Relaxed crystal structures

HoMoB4 (Pbam), relaxed in r2SCAN:
{"group": "Pbam", "cell": {"a": 6.003, "b": 11.597, "c": 3.609}, "sites": [["Ho", "4g", 0.1274, 0.1494, 0], ["Mo", "4g", 0.129, 0.4168, 0], ["B", "4h", 0.0238, 0.6937, 0.5], ["B", "4h", 0.1142, 0.5476, 0.5], ["B", "4h", 0.1333, 0.9682, 0.5], ["B", "4h", 0.2132, 0.8139, 0.5]]}
